Relaxed structures from a DFT study of N on O's site in a stack of monoclinic HfO2(010) between Mo(110) electrodes

They can include metastable forms and reference structures, such as a clean host or a free molecule. Learned potentials proposed many of the starting structures, and made any amorphous part.

A periodic cell (Hf56Mo75NO111), relaxed in r2SCAN:
243
Lattice="10.59 0 0 -1.6816 10.0883 0 0.6864 0.2743 29.7696" pbc="T T T"
Mo 3.668 1.602 0.002
Mo 1.246 3.587 0.036
Mo 6.812 7.617 0.022
Mo 9.146 2.892 0.064
Mo 1.401 6.311 0.114
Mo 1.688 8.895 0.069
Mo 9.005 0.203 0.168
Mo 6.686 5.006 0.162
Mo 4.96 0.582 2.135
Mo 2.738 5.29 2.149
Mo 7.614 1.232 2.169
Mo -0.199 1.914 2.239
Mo 2.464 2.592 2.195
Mo 5.17 3.26 2.151
Mo 7.918 3.955 2.184
Mo -0.027 4.598 2.203
Mo 5.403 5.936 2.182
Mo 8.161 6.675 2.208
Mo 0.256 7.258 2.2
Mo 3.022 7.98 2.155
Mo 5.704 8.646 2.17
Mo 8.446 9.337 2.204
Mo 0.546 9.988 2.178
Mo 8.865 0.236 4.414
Mo 0.992 0.909 4.4
Mo 3.705 1.589 4.37
Mo 6.416 2.265 4.373
Mo 9.116 2.93 4.41
Mo 1.248 3.602 4.391
Mo 3.954 4.278 4.37
Mo 6.663 4.958 4.402
Mo 9.379 5.612 4.428
Mo 1.494 6.273 4.38
Mo 4.218 6.966 4.38
Mo 6.937 7.635 4.382
Mo -0.951 8.312 4.436
Mo 1.766 8.978 4.36
Mo 4.471 9.655 4.395
Mo 2.964 7.948 6.533
Mo 4.939 0.549 6.576
Mo 7.652 1.258 6.583
Mo 10.351 1.907 6.627
Mo 2.517 2.608 6.572
Mo 5.196 3.272 6.59
Mo 7.9 3.948 6.637
Mo 0.017 4.618 6.616
Mo 2.716 5.282 6.572
Mo 5.459 5.975 6.608
Mo 0.289 7.32 6.604
Mo 5.688 8.646 6.635
Mo 8.402 9.312 6.643
Mo 0.548 10.017 6.61
Mo 8.119 6.621 6.69
Mo 4.029 7.03 8.648
Mo 1.111 0.909 8.698
Mo 6.357 2.247 8.68
Mo 9.165 2.855 8.739
Mo 1.374 3.542 8.747
Mo 1.779 8.952 8.698
Mo 8.769 0.193 8.803
Mo 3.801 1.674 8.848
Mo 3.92 4.345 8.791
Mo 9.498 5.615 8.756
Mo -0.942 8.311 8.806
Mo 4.538 9.707 8.771
Mo 6.423 5.035 8.898
Mo 1.406 6.175 8.936
Mo 7.018 7.632 8.926
O 3.476 8.558 10.252
O 6.808 3.488 10.369
O 9.401 4.221 10.352
O 0.44 9.186 10.358
O 9.052 1.472 10.513
O 6.716 6.275 10.665
O 3.575 1.444 10.836
O 1.458 6.473 10.971
Hf 0.005 2.657 11.325
Hf 5.021 7.432 11.276
Hf 5.232 2.547 11.413
Hf -0.319 7.424 11.41
Hf 2.662 4.936 11.627
Hf 7.903 4.755 11.735
Hf 2.107 9.741 11.738
Hf 7.455 9.911 11.788
O 5.545 0.747 12.28
O 0.268 0.848 12.273
O 4.433 5.855 12.307
O 9.65 5.84 12.424
O 1.339 3.555 12.619
O 6.043 8.537 12.654
O 9.252 3.399 12.828
O 3.969 3.467 12.808
O 0.747 8.479 12.838
O 8.68 8.479 12.766
O 6.598 3.473 12.852
O 3.374 8.427 12.923
O 8.144 0.844 13.227
O 2.902 0.784 13.29
O 7.142 5.888 13.264
O 1.979 5.823 13.396
Hf 0.153 4.867 13.914
Hf 5.398 4.864 13.926
Hf 4.708 9.843 13.888
Hf -0.55 9.866 13.883
Hf 2.767 2.558 14.316
Hf 8.035 2.589 14.349
Hf 7.302 7.615 14.32
Hf 2.023 7.608 14.364
O 6.285 1.517 14.931
O 0.994 1.555 14.877
O 0.155 6.625 14.918
O 5.432 6.646 14.919
O 9.49 3.949 15.319
O 8.698 9.024 15.313
O 1.527 3.953 15.428
O 4.161 3.964 15.353
O 3.409 9.026 15.404
O 6.067 9.01 15.397
O 6.792 3.984 15.458
O 0.745 9.017 15.458
O 8.944 1.547 15.846
O 8.14 6.59 15.811
O 3.634 1.555 15.857
O 2.804 6.602 15.928
Hf 0.121 2.592 16.467
Hf 5.416 2.573 16.494
Hf -0.693 7.629 16.485
Hf 4.598 7.622 16.515
Hf 2.831 4.822 16.936
Hf 2.021 9.881 16.933
Hf 7.316 9.886 16.912
Hf 8.117 4.85 16.956
O 5.46 0.82 17.549
O 10.773 0.828 17.509
O 9.975 5.848 17.48
O 4.594 5.855 17.529
O 1.422 3.445 17.947
O 5.879 8.51 17.94
O 4.069 3.436 18.033
O 6.714 3.357 17.952
O 9.381 3.43 18.016
O 0.599 8.49 17.962
O 8.54 8.504 18.005
O 3.239 8.487 18.068
O 8.118 0.818 18.447
O 2.825 0.827 18.458
N 7.287 5.846 18.461
O 1.984 5.857 18.486
Hf 0.187 4.848 19.06
Hf 5.546 4.876 19.053
Hf -0.639 9.887 19.063
Hf 4.663 9.88 19.092
Hf 2.788 2.592 19.512
Hf 8.073 2.594 19.487
Hf 1.935 7.621 19.52
Hf 7.229 7.572 19.472
O 1.015 1.559 20.111
O 0.139 6.609 20.112
O 5.414 6.613 20.142
O 6.311 1.539 20.153
O 9.491 3.985 20.526
O 8.665 9.022 20.523
O 1.556 3.983 20.633
O 4.201 3.97 20.582
O 0.709 9.019 20.637
O 3.349 9.019 20.568
O 6.851 3.957 20.653
O 5.976 9.027 20.659
O 8.971 1.55 21.012
O 3.651 1.557 21.062
O 2.785 6.604 21.094
O 8.08 6.616 21.098
Hf 0.144 2.598 21.642
Hf 5.442 2.595 21.659
Hf -0.732 7.638 21.653
Hf 4.576 7.624 21.686
Hf 2.875 4.84 22.109
Hf 8.144 4.84 22.088
Hf 2 9.88 22.093
Hf 7.292 9.879 22.051
O 5.453 0.84 22.741
O 10.771 0.822 22.679
O 4.653 5.858 22.746
O 9.939 5.857 22.687
O 6.754 3.439 23.149
O 9.394 3.425 23.144
O 1.477 3.47 23.139
O 0.547 8.511 23.151
O 5.832 8.479 23.192
O 8.486 8.485 23.189
O 4.118 3.456 23.278
O 3.192 8.498 23.252
O 8.102 0.784 23.612
O 2.88 0.783 23.699
O 2.029 5.88 23.715
O 7.3 5.865 23.702
Hf 0.214 4.875 24.22
Hf -0.713 9.901 24.234
Hf 5.537 4.83 24.29
Hf 4.593 9.9 24.255
Hf 8.17 2.554 24.637
Hf 2.845 2.562 24.675
Hf 1.848 7.66 24.703
Hf 7.183 7.658 24.681
O 1.071 1.601 25.171
O 0.081 6.644 25.249
O 6.419 1.498 25.368
O 5.402 6.593 25.363
O 9.536 3.996 25.579
O 8.519 9.069 25.658
O 6.944 3.882 25.792
O 3.226 9.065 25.786
O 1.626 3.927 25.917
O 4.325 4.038 25.854
O 0.56 8.984 25.88
O 5.873 8.988 25.901
O 9.247 1.493 26.096
O 3.888 1.681 26.249
O 2.685 6.66 26.35
O 7.989 6.688 26.325
Hf 4.449 7.666 26.801
Hf 0.341 2.557 26.884
Hf 9.736 7.683 26.859
Hf 5.703 2.564 26.974
Hf 8.3 4.828 27.148
Hf 2.973 4.86 27.188
Hf 1.581 10.143 27.217
Hf 7.013 10.051 27.206
O 1.52 1.03 27.609
O 10.049 5.825 27.634
O 7.215 1.311 27.921
O 9.347 3.259 27.936
O 4.543 5.997 28.066
O 6.66 4.102 28.299
O 8.529 9.064 28.317
O 4.966 0.328 28.394
Mo 1.721 1.286 29.635
Mo 10.072 6.012 29.619
Mo 5.049 9.982 29.56
Mo 4.584 4.481 29.663
Mo 5 7.292 29.716
Mo -0.274 8.574 29.705
Mo 7.191 2.487 29.75

A periodic cell (Hf56Mo75NO111), relaxed in HSE06:
243
Lattice="10.59 0 0 -1.6816 10.0883 0 0.6864 0.2743 29.7696" pbc="T T T"
Mo 3.66 1.603 0.032
Mo 6.486 2.216 0.006
Mo 9.136 2.863 0.077
Mo 1.253 3.567 0.087
Mo 6.81 7.625 0.057
Mo 1.673 8.886 0.118
Mo 9.006 0.203 0.199
Mo 6.683 4.993 0.186
Mo 1.373 6.322 0.165
Mo 4.955 0.572 2.152
Mo 7.603 1.225 2.179
Mo 2.461 2.572 2.214
Mo 5.162 3.25 2.163
Mo 7.917 3.949 2.182
Mo -0.033 4.579 2.216
Mo 2.733 5.283 2.171
Mo 5.4 5.923 2.189
Mo 8.156 6.671 2.225
Mo 0.246 7.237 2.22
Mo 3.024 7.968 2.168
Mo 5.704 8.639 2.187
Mo 8.437 9.334 2.218
Mo 0.541 9.974 2.193
Mo -0.204 1.902 2.256
Mo 8.863 0.223 4.422
Mo 0.991 0.899 4.399
Mo 3.701 1.578 4.377
Mo 6.419 2.256 4.374
Mo 9.109 2.913 4.412
Mo 1.247 3.591 4.397
Mo 3.948 4.264 4.369
Mo 6.66 4.945 4.399
Mo 9.373 5.592 4.428
Mo 1.496 6.258 4.383
Mo 4.218 6.955 4.38
Mo 6.936 7.623 4.376
Mo -0.95 8.304 4.446
Mo 1.763 8.964 4.357
Mo 4.47 9.643 4.401
Mo 2.962 7.931 6.524
Mo 4.945 0.534 6.565
Mo 7.65 1.244 6.579
Mo 10.349 1.893 6.618
Mo 2.517 2.594 6.569
Mo 5.201 3.253 6.583
Mo 7.905 3.929 6.626
Mo 0.02 4.604 6.6
Mo 2.718 5.271 6.559
Mo 5.463 5.958 6.59
Mo 0.291 7.307 6.589
Mo 5.686 8.631 6.623
Mo 8.405 9.305 6.635
Mo 0.552 10.01 6.614
Mo 8.122 6.6 6.68
Mo 4.021 7.023 8.621
Mo 1.148 0.87 8.697
Mo 6.34 2.244 8.659
Mo 9.181 2.837 8.709
Mo 1.379 3.514 8.708
Mo 9.512 5.594 8.724
Mo 1.784 8.92 8.689
Mo 4.529 9.683 8.737
Mo 8.768 0.179 8.763
Mo 3.817 1.667 8.831
Mo 3.922 4.35 8.754
Mo -0.923 8.279 8.754
Mo 6.405 5.019 8.88
Mo 1.4 6.154 8.914
Mo 7.016 7.614 8.87
O 3.494 8.522 10.213
O 6.799 3.494 10.339
O 9.382 4.208 10.317
O 0.384 9.22 10.288
O 9.072 1.464 10.466
O 6.728 6.258 10.613
O 3.575 1.463 10.81
O 1.446 6.472 10.934
Hf 5.068 7.409 11.216
Hf -0.001 2.667 11.295
Hf 5.226 2.563 11.387
Hf -0.313 7.425 11.376
Hf 2.663 4.953 11.607
Hf 7.906 4.752 11.715
Hf 2.107 9.767 11.717
Hf 7.437 9.926 11.77
O 5.521 0.771 12.277
O 0.234 0.872 12.277
O 4.426 5.882 12.297
O 9.644 5.855 12.397
O 1.326 3.578 12.592
O 6.021 8.546 12.631
O 9.242 3.416 12.81
O 3.962 3.49 12.791
O 6.592 3.49 12.832
O 0.731 8.499 12.797
O 8.66 8.505 12.752
O 3.335 8.478 12.929
O 8.121 0.855 13.202
O 7.125 5.906 13.227
O 2.878 0.8 13.257
O 1.958 5.844 13.364
Hf 0.151 4.879 13.897
Hf 5.397 4.877 13.91
Hf -0.56 9.878 13.864
Hf 4.696 9.851 13.874
Hf 2.767 2.564 14.306
Hf 8.032 2.592 14.339
Hf 7.294 7.622 14.305
Hf 2.012 7.622 14.35
O 6.294 1.522 14.931
O 1.006 1.559 14.88
O 0.156 6.633 14.909
O 5.446 6.646 14.921
O 9.493 3.948 15.306
O 4.165 3.965 15.343
O 8.697 9.025 15.304
O 1.529 3.956 15.411
O 6.796 3.984 15.444
O 0.744 9.021 15.441
O 3.41 9.027 15.407
O 6.065 9.012 15.383
O 8.954 1.55 15.827
O 3.646 1.557 15.836
O 8.147 6.595 15.791
O 2.816 6.603 15.9
Hf 0.119 2.598 16.459
Hf 5.414 2.579 16.488
Hf -0.699 7.635 16.476
Hf 4.596 7.625 16.509
Hf 2.832 4.834 16.929
Hf 8.115 4.862 16.949
Hf 2.021 9.889 16.926
Hf 7.314 9.896 16.905
O 10.757 0.841 17.516
O 4.577 5.868 17.54
O 9.961 5.861 17.484
O 5.445 0.833 17.557
O 6.711 3.371 17.949
O 1.419 3.461 17.94
O 5.875 8.524 17.936
O 4.065 3.45 18.028
O 9.377 3.446 18.01
O 0.594 8.504 17.955
O 8.536 8.519 18.001
O 3.235 8.501 18.067
O 2.811 0.838 18.444
O 8.105 0.829 18.435
N 7.274 5.858 18.448
O 1.969 5.87 18.47
Hf 0.188 4.857 19.057
Hf 5.549 4.885 19.053
Hf -0.638 9.897 19.061
Hf 4.664 9.889 19.091
Hf 2.789 2.595 19.513
Hf 8.074 2.599 19.485
Hf 1.936 7.624 19.522
Hf 7.229 7.577 19.474
O 1.03 1.56 20.125
O 0.154 6.61 20.125
O 6.327 1.541 20.166
O 5.432 6.615 20.158
O 9.497 3.984 20.528
O 8.671 9.022 20.527
O 1.562 3.981 20.637
O 4.206 3.967 20.588
O 0.715 9.017 20.641
O 3.356 9.017 20.573
O 6.856 3.955 20.657
O 5.982 9.026 20.663
O 8.986 1.553 21.007
O 3.669 1.557 21.054
O 2.803 6.604 21.086
O 8.099 6.617 21.089
Hf 0.146 2.601 21.647
Hf 5.446 2.595 21.666
Hf -0.729 7.641 21.659
Hf 4.579 7.628 21.693
Hf 2.879 4.846 22.117
Hf 8.148 4.847 22.092
Hf 2.006 9.886 22.099
Hf 7.297 9.888 22.057
O 10.762 0.832 22.698
O 9.929 5.868 22.711
O 5.446 0.849 22.763
O 4.642 5.867 22.766
O 6.756 3.45 23.16
O 9.395 3.438 23.151
O 1.477 3.481 23.154
O 0.549 8.518 23.165
O 5.833 8.491 23.206
O 8.487 8.498 23.196
O 4.118 3.467 23.292
O 3.193 8.511 23.26
O 8.101 0.792 23.618
O 2.869 0.791 23.695
O 2.018 5.89 23.712
O 7.288 5.876 23.697
Hf 0.218 4.881 24.23
Hf -0.706 9.904 24.245
Hf 5.544 4.836 24.299
Hf 4.602 9.906 24.27
Hf 2.85 2.559 24.691
Hf 8.179 2.555 24.652
Hf 1.859 7.663 24.719
Hf 7.191 7.661 24.697
O 1.085 1.596 25.197
O 0.107 6.644 25.283
O 6.447 1.499 25.397
O 5.425 6.59 25.388
O 9.553 3.985 25.595
O 8.537 9.056 25.677
O 6.957 3.884 25.803
O 3.251 9.044 25.8
O 1.647 3.91 25.948
O 4.339 4.032 25.878
O 0.578 8.989 25.901
O 5.888 8.983 25.926
O 9.248 1.489 26.128
O 3.915 1.664 26.252
O 2.72 6.642 26.345
O 8.017 6.678 26.32
Hf 4.465 7.652 26.824
Hf 0.35 2.545 26.909
Hf 9.745 7.681 26.873
Hf 5.715 2.578 26.991
Hf 8.314 4.823 27.167
Hf 2.986 4.857 27.216
Hf 6.996 10.061 27.247
Hf 1.589 10.153 27.249
O 1.538 1.031 27.642
O 10.044 5.83 27.669
O 7.191 1.298 27.965
O 9.374 3.271 27.96
O 4.538 5.989 28.108
O 6.693 4.086 28.316
O 8.518 9.091 28.368
O 4.955 0.293 28.461
Mo 10.059 6.035 29.632
Mo 5.023 9.978 29.595
Mo 1.725 1.288 29.658
Mo 4.554 4.484 29.71
Mo -0.305 8.556 29.723
Mo 5.001 7.288 29.759
